Relaxed structures: Fd-3m LaMg2(111) on I-42d ZnCN2(110)

4 cells of LaMg2(111) on 4 of ZnCN2(110), with [1-21] along [001]; the film is strained by +1.6% and −0.8% in the plane and −0.2% along its normal. The learned potential PET-MAD placed the film on the substrate, for up to three pairs of terminations. DFT then relaxed up to 6 Å on each side of the interface, with the rest of the substrate held and the rest of the film rigid, and the same atoms of each slab alone.

The interface (48 C, 24 La, 48 Mg, 96 N and 48 Zn atoms), relaxed in r2SCAN+rVV10:
264
Lattice="-10.8984 0 0 0 -12.2934 0 0 0 44.8" pbc="T T F"
N -7.197 -10.864 6.758
N -1.748 -10.864 6.758
N -9.922 -4.717 6.758
N -4.473 -4.717 6.758
C -6.102 -10.467 6.986
C -0.652 -10.467 6.986
C -8.826 -4.321 6.986
C -3.377 -4.321 6.986
N -10.391 -10.038 7.194
N -4.942 -10.038 7.194
N -7.667 -3.891 7.194
N -2.217 -3.891 7.194
N -6.383 -7.021 7.51
N -0.934 -7.021 7.51
N -9.108 -0.874 7.51
N -3.659 -0.874 7.51
Zn -8.857 -11.141 7.633
Zn -3.408 -11.141 7.633
Zn -10.296 -8.181 7.574
Zn -4.847 -8.181 7.574
Zn -6.132 -4.994 7.633
Zn -0.683 -4.994 7.633
Zn -7.572 -2.035 7.574
Zn -2.123 -2.035 7.574
C -7.504 -7.356 7.863
C -2.055 -7.356 7.863
C -10.229 -1.209 7.863
C -4.779 -1.209 7.863
N -8.61 -7.615 8.3
N -3.16 -7.615 8.3
N -5.885 -1.469 8.3
N -0.436 -1.469 8.3
N -8.655 -10.875 9.688
N -3.206 -10.875 9.688
N -5.931 -4.729 9.688
N -0.481 -4.729 9.688
C -7.538 -11.156 10.083
C -2.088 -11.156 10.083
C -10.262 -5.009 10.083
C -4.813 -5.009 10.083
Zn -8.854 -7.322 10.283
Zn -3.405 -7.322 10.283
Zn -6.129 -1.175 10.283
Zn -0.68 -1.175 10.283
N -6.417 -11.499 10.437
N -0.967 -11.499 10.437
N -9.141 -5.352 10.437
N -3.692 -5.352 10.437
N -10.47 -8.447 10.532
N -5.021 -8.447 10.532
N -7.746 -2.3 10.532
N -2.296 -2.3 10.532
Zn -10.234 -10.453 10.776
Zn -4.784 -10.453 10.776
Zn -7.509 -4.306 10.776
Zn -2.06 -4.306 10.776
C -6.128 -8.07 10.893
C -0.679 -8.07 10.893
C -8.853 -1.924 10.893
C -3.404 -1.924 10.893
N -7.231 -7.746 11.296
N -1.782 -7.746 11.296
N -9.955 -1.599 11.296
N -4.506 -1.599 11.296
N -9.97 -10.679 12.764
N -4.52 -10.679 12.764
N -7.245 -4.532 12.764
N -1.796 -4.532 12.764
C -8.855 -10.345 13.149
C -3.406 -10.345 13.149
C -6.13 -4.198 13.149
C -0.681 -4.198 13.149
Zn -7.493 -7.963 13.281
Zn -2.043 -7.963 13.281
Zn -10.217 -1.816 13.281
Zn -4.768 -1.816 13.281
N -7.74 -9.96 13.482
N -2.291 -9.96 13.482
N -10.465 -3.813 13.482
N -5.016 -3.813 13.482
N -9.103 -6.887 13.638
N -3.654 -6.887 13.638
N -6.378 -0.74 13.638
N -0.929 -0.74 13.638
Zn -6.13 -11.036 13.839
Zn -0.681 -11.036 13.839
Zn -8.855 -4.889 13.839
Zn -3.406 -4.889 13.839
C -10.217 -7.272 13.972
C -4.768 -7.272 13.972
C -7.493 -1.125 13.972
C -2.043 -1.125 13.972
N -5.883 -7.606 14.357
N -0.433 -7.606 14.357
N -8.607 -1.459 14.357
N -3.158 -1.459 14.357
N -5.883 -10.835 15.837
N -0.433 -10.835 15.837
N -8.607 -4.688 15.837
N -3.158 -4.688 15.837
C -10.217 -11.168 16.222
C -4.768 -11.168 16.222
C -7.493 -5.022 16.222
C -2.043 -5.022 16.222
Zn -6.13 -7.404 16.354
Zn -0.681 -7.404 16.354
Zn -8.855 -1.258 16.354
Zn -3.406 -1.258 16.354
N -9.103 -11.553 16.556
N -3.654 -11.553 16.556
N -6.378 -5.407 16.556
N -0.929 -5.407 16.556
N -7.74 -8.48 16.711
N -2.291 -8.48 16.711
N -10.465 -2.333 16.711
N -5.016 -2.333 16.711
Zn -7.493 -10.477 16.913
Zn -2.043 -10.477 16.913
Zn -10.217 -4.331 16.913
Zn -4.768 -4.331 16.913
C -8.855 -8.095 17.045
C -3.406 -8.095 17.045
C -6.13 -1.948 17.045
C -0.681 -1.948 17.045
N -9.97 -7.761 17.43
N -4.52 -7.761 17.43
N -7.245 -1.615 17.43
N -1.796 -1.615 17.43
N -7.167 -10.738 18.867
N -1.853 -10.675 18.927
N -9.888 -4.586 18.877
N -4.449 -4.566 18.889
C -0.715 -10.359 19.248
C -6.098 -10.361 19.325
C -3.335 -4.259 19.293
C -8.787 -4.229 19.273
Zn -10.254 -7.981 19.392
Zn -4.769 -7.944 19.443
Zn -2.065 -1.862 19.426
Zn -7.465 -1.831 19.409
N -10.477 -9.986 19.509
N -7.689 -3.824 19.639
N -2.227 -3.885 19.664
Zn -8.882 -11.082 19.815
N -5.026 -9.942 19.754
N -0.965 -6.926 19.779
N -9.088 -0.777 19.793
N -6.374 -6.854 19.856
N -3.621 -0.722 19.933
Zn -6.059 -4.871 20.026
Zn -0.571 -4.913 20.05
C -7.483 -7.306 20.104
C -10.187 -1.238 20.086
Zn -3.384 -10.966 20.186
C -2.08 -7.238 20.16
C -4.745 -1.112 20.215
N -8.581 -7.756 20.4
N -0.373 -1.678 20.431
N -5.878 -1.459 20.538
N -3.209 -7.48 20.593
N -8.435 -10.546 21.693
N -10.744 -4.941 21.892
N -5.529 -4.488 21.915
N -2.773 -10.621 22.081
C -1.698 -11.192 22.226
Zn -8.613 -8.646 22.174
C -9.609 -5.301 22.236
C -7.839 -11.371 22.347
N -0.614 -11.748 22.423
C -4.435 -4.827 22.357
Zn -0.638 -1.461 22.418
Zn -6.252 -1.667 22.46
Zn -3.216 -7.154 22.56
N -8.542 -5.675 22.683
N -3.389 -5.181 22.896
N -2.434 -2.009 22.94
N -7.216 -12.193 23.022
N -7.708 -2.778 23.168
C -8.909 -2.513 23.221
C -3.557 -1.651 23.214
N -10.162 -8.145 23.271
C -0.463 -8.007 23.375
N -7.093 -8.289 23.462
C -5.889 -8.105 23.503
Zn -6.891 -4.746 23.455
N -10.048 -2.167 23.522
N -1.669 -7.846 23.622
N -4.676 -7.949 23.703
Zn -0.746 -4.718 23.68
N -4.698 -1.535 23.721
Zn -5.567 -11.347 23.929
Zn -10.816 -11.12 24.208
La -3.066 -9.743 24.673
La -8.695 -6.817 24.947
La -3.318 -3.619 24.958
La -8.472 -0.674 25.179
Mg -1.431 -6.695 25.67
Mg -6.937 -9.835 25.84
Mg -6.846 -3.72 25.91
Mg -1.345 -0.518 25.927
La -5.129 -6.698 26.185
La -10.634 -3.656 26.388
La -4.977 -0.589 26.439
La -10.501 -9.905 26.823
Mg -5.034 -9.723 28.181
Mg -7.761 -8.209 28.232
Mg -2.405 -8.232 28.151
Mg -10.54 -6.696 28.193
Mg -2.421 -5.192 28.177
Mg -2.366 -2.142 28.238
Mg -7.729 -11.369 28.334
Mg -2.389 -11.306 28.293
Mg -7.863 -5.188 28.26
Mg -5.059 -3.679 28.252
Mg -7.774 -2.126 28.28
Mg -10.467 -0.64 28.325
La -10.502 -9.764 30.14
La -5.101 -6.687 30.176
La -10.56 -3.642 30.154
La -5.079 -0.59 30.152
Mg -3.277 -9.782 30.76
Mg -8.726 -6.708 30.76
Mg -3.277 -3.635 30.76
Mg -8.726 -0.562 30.76
La -6.899 -9.782 31.397
La -1.45 -6.709 31.397
La -6.899 -3.635 31.397
La -1.45 -0.562 31.397
Mg -9.631 -11.32 33.288
Mg -4.185 -11.317 33.284
Mg -1.455 -9.785 33.283
Mg -9.634 -8.244 33.284
Mg -4.181 -8.247 33.288
Mg -6.904 -6.712 33.283
Mg -9.631 -5.173 33.288
Mg -4.185 -5.17 33.284
Mg -1.455 -3.639 33.283
Mg -9.634 -2.097 33.284
Mg -4.181 -2.1 33.288
Mg -6.904 -0.565 33.283
La -6.92 -9.783 35.197
La -1.47 -6.71 35.197
La -6.92 -3.636 35.197
La -1.47 -0.563 35.197
Mg -10.534 -9.785 35.752
Mg -5.084 -6.712 35.752
Mg -10.534 -3.638 35.752
Mg -5.084 -0.565 35.752
La -3.251 -9.786 36.415
La -8.701 -6.713 36.415
La -3.251 -3.639 36.415
La -8.701 -0.566 36.415
Mg -5.982 -11.329 38.189
Mg -0.528 -11.321 38.188
Mg -8.716 -9.785 38.196
Mg -0.533 -8.255 38.189
Mg -5.977 -8.247 38.188
Mg -3.267 -6.712 38.196
Mg -5.982 -5.182 38.189
Mg -0.528 -5.174 38.188
Mg -8.716 -3.639 38.196
Mg -5.977 -2.101 38.188
Mg -0.533 -2.108 38.189
Mg -3.267 -0.565 38.196

The strained slab of Fd-3m LaMg2(111) alone (24 La and 48 Mg atoms), relaxed in r2SCAN+rVV10:
72
Lattice="-10.8984 0 0 0 -12.2934 0 0 0 25.92" pbc="T T F"
La -3.232 -9.774 6.458
La -8.679 -6.702 6.456
La -3.229 -3.628 6.456
La -8.678 -0.554 6.457
Mg -6.843 -9.774 6.834
Mg -1.393 -6.702 6.834
Mg -6.842 -3.628 6.833
Mg -1.393 -0.554 6.833
La -10.462 -9.775 7.583
La -5.012 -6.704 7.583
La -10.462 -3.629 7.583
La -5.015 -0.553 7.583
Mg -7.753 -11.31 9.424
Mg -2.304 -11.313 9.425
Mg -5.035 -9.774 9.426
Mg -7.752 -8.239 9.425
Mg -2.304 -8.236 9.424
Mg -10.484 -6.701 9.425
Mg -7.753 -5.163 9.424
Mg -2.303 -5.166 9.424
Mg -5.035 -3.628 9.424
Mg -7.752 -2.092 9.423
Mg -2.304 -2.09 9.424
Mg -10.484 -0.555 9.425
La -10.499 -9.775 11.336
La -5.05 -6.702 11.334
La -10.499 -3.629 11.335
La -5.05 -0.555 11.334
Mg -3.215 -9.773 11.952
Mg -8.664 -6.7 11.952
Mg -3.215 -3.627 11.952
Mg -8.664 -0.553 11.952
La -6.837 -9.774 12.589
La -1.387 -6.7 12.589
La -6.837 -3.627 12.589
La -1.387 -0.554 12.589
Mg -9.568 -11.312 14.48
Mg -4.123 -11.309 14.476
Mg -1.393 -9.777 14.475
Mg -9.572 -8.236 14.476
Mg -4.119 -8.239 14.48
Mg -6.842 -6.704 14.475
Mg -9.568 -5.165 14.48
Mg -4.123 -5.162 14.476
Mg -1.393 -3.63 14.475
Mg -9.572 -2.089 14.476
Mg -4.119 -2.092 14.48
Mg -6.842 -0.557 14.475
La -6.857 -9.775 16.389
La -1.408 -6.701 16.389
La -6.857 -3.628 16.389
La -1.408 -0.555 16.389
Mg -10.471 -9.777 16.944
Mg -5.022 -6.703 16.944
Mg -10.471 -3.63 16.944
Mg -5.022 -0.557 16.944
La -3.189 -9.778 17.607
La -8.639 -6.705 17.607
La -3.189 -3.631 17.607
La -8.639 -0.558 17.607
Mg -5.92 -11.32 19.381
Mg -0.465 -11.313 19.38
Mg -8.654 -9.777 19.388
Mg -5.915 -8.239 19.38
Mg -0.471 -8.247 19.381
Mg -3.205 -6.704 19.388
Mg -5.92 -5.174 19.381
Mg -0.465 -5.166 19.38
Mg -8.654 -3.631 19.388
Mg -5.915 -2.093 19.38
Mg -0.471 -2.1 19.381
Mg -3.205 -0.557 19.388

The interface (48 C, 24 La, 48 Mg, 96 N and 48 Zn atoms), relaxed in r2SCAN+rVV10:
264
Lattice="-10.8984 0 0 0 -12.2934 0 0 0 44.8" pbc="T T F"
N -7.197 -10.864 6.64
N -1.748 -10.864 6.64
N -9.922 -4.717 6.64
N -4.473 -4.717 6.64
C -6.102 -10.467 6.868
C -0.652 -10.467 6.868
C -8.826 -4.321 6.868
C -3.377 -4.321 6.868
N -10.391 -10.038 7.076
N -4.942 -10.038 7.076
N -7.667 -3.891 7.076
N -2.217 -3.891 7.076
N -6.383 -7.021 7.391
N -0.934 -7.021 7.391
N -9.108 -0.874 7.391
N -3.659 -0.874 7.391
Zn -8.857 -11.141 7.515
Zn -3.408 -11.141 7.515
Zn -10.296 -8.181 7.456
Zn -4.847 -8.181 7.456
Zn -6.132 -4.994 7.515
Zn -0.683 -4.994 7.515
Zn -7.572 -2.035 7.456
Zn -2.123 -2.035 7.456
C -7.504 -7.356 7.745
C -2.055 -7.356 7.745
C -10.229 -1.209 7.745
C -4.779 -1.209 7.745
N -8.61 -7.615 8.182
N -3.16 -7.615 8.182
N -5.885 -1.469 8.182
N -0.436 -1.469 8.182
N -8.655 -10.875 9.57
N -3.206 -10.875 9.57
N -5.931 -4.729 9.57
N -0.481 -4.729 9.57
C -7.538 -11.156 9.965
C -2.088 -11.156 9.965
C -10.262 -5.009 9.965
C -4.813 -5.009 9.965
Zn -8.854 -7.322 10.165
Zn -3.405 -7.322 10.165
Zn -6.129 -1.175 10.165
Zn -0.68 -1.175 10.165
N -6.417 -11.499 10.319
N -0.967 -11.499 10.319
N -9.141 -5.352 10.319
N -3.692 -5.352 10.319
N -10.47 -8.447 10.414
N -5.021 -8.447 10.414
N -7.746 -2.3 10.414
N -2.296 -2.3 10.414
Zn -10.234 -10.453 10.658
Zn -4.784 -10.453 10.658
Zn -7.509 -4.306 10.658
Zn -2.06 -4.306 10.658
C -6.128 -8.07 10.775
C -0.679 -8.07 10.775
C -8.853 -1.924 10.775
C -3.404 -1.924 10.775
N -7.231 -7.746 11.177
N -1.782 -7.746 11.177
N -9.955 -1.599 11.177
N -4.506 -1.599 11.177
N -9.97 -10.679 12.645
N -4.52 -10.679 12.645
N -7.245 -4.532 12.645
N -1.796 -4.532 12.645
C -8.855 -10.345 13.03
C -3.406 -10.345 13.03
C -6.13 -4.198 13.03
C -0.681 -4.198 13.03
Zn -7.493 -7.963 13.163
Zn -2.043 -7.963 13.163
Zn -10.217 -1.816 13.163
Zn -4.768 -1.816 13.163
N -7.74 -9.96 13.364
N -2.291 -9.96 13.364
N -10.465 -3.813 13.364
N -5.016 -3.813 13.364
N -9.103 -6.887 13.52
N -3.654 -6.887 13.52
N -6.378 -0.74 13.52
N -0.929 -0.74 13.52
Zn -6.13 -11.036 13.721
Zn -0.681 -11.036 13.721
Zn -8.855 -4.889 13.721
Zn -3.406 -4.889 13.721
C -10.217 -7.272 13.854
C -4.768 -7.272 13.854
C -7.493 -1.125 13.854
C -2.043 -1.125 13.854
N -5.883 -7.606 14.239
N -0.433 -7.606 14.239
N -8.607 -1.459 14.239
N -3.158 -1.459 14.239
N -5.883 -10.835 15.719
N -0.433 -10.835 15.719
N -8.607 -4.688 15.719
N -3.158 -4.688 15.719
C -10.217 -11.168 16.104
C -4.768 -11.168 16.104
C -7.493 -5.022 16.104
C -2.043 -5.022 16.104
Zn -6.13 -7.404 16.236
Zn -0.681 -7.404 16.236
Zn -8.855 -1.258 16.236
Zn -3.406 -1.258 16.236
N -9.103 -11.553 16.438
N -3.654 -11.553 16.438
N -6.378 -5.407 16.438
N -0.929 -5.407 16.438
N -7.74 -8.48 16.593
N -2.291 -8.48 16.593
N -10.465 -2.333 16.593
N -5.016 -2.333 16.593
Zn -7.493 -10.477 16.795
Zn -2.043 -10.477 16.795
Zn -10.217 -4.331 16.795
Zn -4.768 -4.331 16.795
C -8.855 -8.095 16.927
C -3.406 -8.095 16.927
C -6.13 -1.948 16.927
C -0.681 -1.948 16.927
N -9.97 -7.761 17.312
N -4.52 -7.761 17.312
N -7.245 -1.615 17.312
N -1.796 -1.615 17.312
N -7.243 -10.699 18.793
N -1.835 -10.704 18.81
N -9.974 -4.536 18.777
N -4.518 -4.528 18.788
C -6.136 -10.382 19.21
C -0.709 -10.373 19.164
C -8.864 -4.205 19.168
C -3.403 -4.187 19.161
Zn -10.248 -7.997 19.292
Zn -4.78 -8.021 19.301
Zn -7.509 -1.827 19.288
Zn -2.083 -1.79 19.309
N -10.483 -9.992 19.463
N -7.753 -3.822 19.51
N -2.287 -3.795 19.477
N -5.031 -10.006 19.577
N -6.371 -6.911 19.629
N -0.968 -6.9 19.573
N -9.138 -0.768 19.595
Zn -6.144 -4.905 19.847
Zn -0.703 -4.91 19.828
N -3.693 -0.747 19.797
Zn -8.861 -11.045 19.872
C -7.502 -7.263 19.938
C -2.051 -7.332 19.936
Zn -3.39 -11.015 20.033
C -10.243 -1.12 19.968
C -4.819 -1.12 20.092
N -8.631 -7.55 20.305
N -3.133 -7.729 20.354
N -5.953 -1.445 20.435
N -0.462 -1.413 20.389
N -8.684 -10.965 21.839
N -5.846 -4.731 21.826
N -0.343 -4.749 21.787
N -2.926 -10.766 21.956
C -4.669 -5.009 22.058
N -3.509 -5.334 22.235
Zn -8.84 -7.537 22.301
Zn -3.26 -7.359 22.302
C -10.185 -5.134 22.25
C -7.722 -11.468 22.411
C -1.922 -11.253 22.413
Zn -6.231 -1.472 22.406
Zn -0.576 -1.34 22.353
N -10.559 -8.523 22.466
N -9.16 -5.558 22.809
N -6.796 -11.953 23.042
N -0.911 -11.741 22.98
C -0.667 -8.062 22.964
N -2.129 -2.413 23.004
C -3.324 -2.093 23.046
C -6.038 -8.059 23.088
Zn -1.955 -4.512 23.132
Zn -10.092 -10.446 23.213
N -7.249 -8.222 23.178
N -4.828 -7.973 23.231
N -7.734 -2.559 23.209
Zn -7.213 -4.682 23.284
N -4.487 -1.829 23.27
C -8.938 -2.298 23.356
N -1.683 -7.668 23.562
N -10.124 -2.142 23.598
Zn -3.95 -10.64 24.363
Mg -0.905 -2.912 24.981
Mg -6.71 -11.838 25.145
Mg -9.402 -5.13 25.06
Mg -1.359 -11.998 25.174
Mg -7.362 -8.835 25.232
Mg -1.434 -6.095 25.227
Mg -4.352 -7.876 25.323
Mg -6.906 -2.912 25.336
Mg -4.225 -1.206 25.327
Mg -1.549 -9.077 25.392
Mg -6.651 -5.912 25.603
Mg -9.674 -10.581 25.773
La -4.075 -10.696 27.228
La -4.01 -4.455 27.167
La -9.567 -1.385 27.228
La -9.735 -7.602 27.422
Mg -2.209 -1.453 27.646
Mg -7.687 -10.635 27.838
Mg -2.396 -7.538 27.799
Mg -7.802 -4.449 27.832
La -0.371 -4.564 28.194
La -5.982 -1.481 28.264
La -5.995 -7.532 28.376
La -0.472 -10.638 28.563
Mg -8.686 -12.177 30.329
Mg -3.233 -12.18 30.333
Mg -5.956 -10.645 30.327
Mg -8.682 -9.106 30.333
Mg -3.237 -9.103 30.329
Mg -0.507 -7.571 30.327
Mg -8.686 -6.03 30.329
Mg -3.233 -6.033 30.333
Mg -5.956 -4.498 30.327
Mg -8.682 -2.959 30.333
Mg -3.237 -2.957 30.329
Mg -0.507 -1.424 30.327
La -0.528 -10.647 32.216
La -5.977 -7.573 32.216
La -0.528 -4.5 32.216
La -5.977 -1.427 32.216
Mg -4.145 -10.641 32.851
Mg -9.594 -7.568 32.851
Mg -4.145 -4.494 32.851
Mg -9.594 -1.421 32.851
La -7.767 -10.641 33.489
La -2.318 -7.568 33.489
La -7.767 -4.495 33.489
La -2.318 -1.421 33.489
Mg -10.498 -12.18 35.362
Mg -5.05 -12.181 35.357
Mg -2.32 -10.646 35.363
Mg -10.499 -9.107 35.357
Mg -5.048 -9.107 35.362
Mg -7.769 -7.573 35.363
Mg -10.498 -6.034 35.362
Mg -5.05 -6.034 35.357
Mg -2.32 -4.499 35.363
Mg -10.499 -2.961 35.357
Mg -5.048 -2.96 35.362
Mg -7.769 -1.426 35.363
La -7.789 -10.644 37.191
La -2.34 -7.57 37.191
La -7.789 -4.497 37.191
La -2.34 -1.424 37.191
Mg -0.497 -10.647 37.97
Mg -5.947 -7.574 37.97
Mg -0.498 -4.5 37.97
Mg -5.947 -1.427 37.97
La -4.11 -10.65 38.288
La -9.559 -7.577 38.288
La -4.11 -4.503 38.288
La -9.559 -1.43 38.288

The strained slab of Fd-3m LaMg2(111) alone (24 La and 48 Mg atoms), relaxed in r2SCAN+rVV10:
72
Lattice="-10.8984 0 0 0 -12.2934 0 0 0 25.92" pbc="T T F"
Mg -6.93 -12.176 6.437
Mg -1.481 -12.2 6.437
Mg -9.613 -10.651 6.439
Mg -6.931 -9.127 6.437
Mg -1.481 -9.102 6.437
Mg -4.164 -7.578 6.439
Mg -1.482 -6.054 6.437
Mg -6.93 -6.029 6.437
Mg -9.613 -4.504 6.438
Mg -6.931 -2.98 6.437
Mg -1.481 -2.956 6.437
Mg -4.163 -1.432 6.438
La -4.187 -10.652 8.345
La -9.637 -7.577 8.345
La -4.188 -4.505 8.345
La -9.637 -1.431 8.345
Mg -7.815 -10.651 8.927
Mg -2.365 -7.578 8.927
Mg -7.815 -4.504 8.927
Mg -2.365 -1.431 8.927
La -0.539 -10.651 9.403
La -5.989 -7.578 9.403
La -0.539 -4.505 9.403
La -5.988 -1.431 9.403
Mg -8.734 -12.185 11.435
Mg -3.281 -12.188 11.438
Mg -6.004 -10.653 11.433
Mg -8.73 -9.115 11.438
Mg -3.284 -9.112 11.435
Mg -0.554 -7.58 11.433
Mg -8.734 -6.039 11.435
Mg -3.281 -6.042 11.438
Mg -6.004 -4.507 11.433
Mg -8.73 -2.968 11.438
Mg -3.284 -2.965 11.435
Mg -0.554 -1.433 11.433
La -0.575 -10.655 13.322
La -6.024 -7.582 13.322
La -0.575 -4.509 13.322
La -6.024 -1.435 13.322
Mg -4.192 -10.65 13.957
Mg -9.642 -7.576 13.957
Mg -4.192 -4.503 13.957
Mg -9.642 -1.43 13.957
La -7.814 -10.65 14.594
La -2.365 -7.577 14.594
La -7.814 -4.503 14.594
La -2.365 -1.43 14.594
Mg -10.545 -12.189 16.468
Mg -5.097 -12.19 16.463
Mg -2.368 -10.655 16.469
Mg -10.546 -9.116 16.463
Mg -5.096 -9.116 16.468
Mg -7.817 -7.581 16.469
Mg -10.545 -6.042 16.468
Mg -5.097 -6.043 16.463
Mg -2.368 -4.508 16.469
Mg -10.546 -2.97 16.463
Mg -5.096 -2.969 16.468
Mg -7.817 -1.435 16.469
La -7.837 -10.652 18.297
La -2.388 -7.579 18.297
La -7.837 -4.506 18.297
La -2.388 -1.432 18.297
Mg -0.545 -10.656 19.076
Mg -5.994 -7.583 19.076
Mg -0.545 -4.509 19.076
Mg -5.994 -1.436 19.076
La -4.157 -10.659 19.394
La -9.607 -7.586 19.394
La -4.157 -4.512 19.394
La -9.607 -1.439 19.394
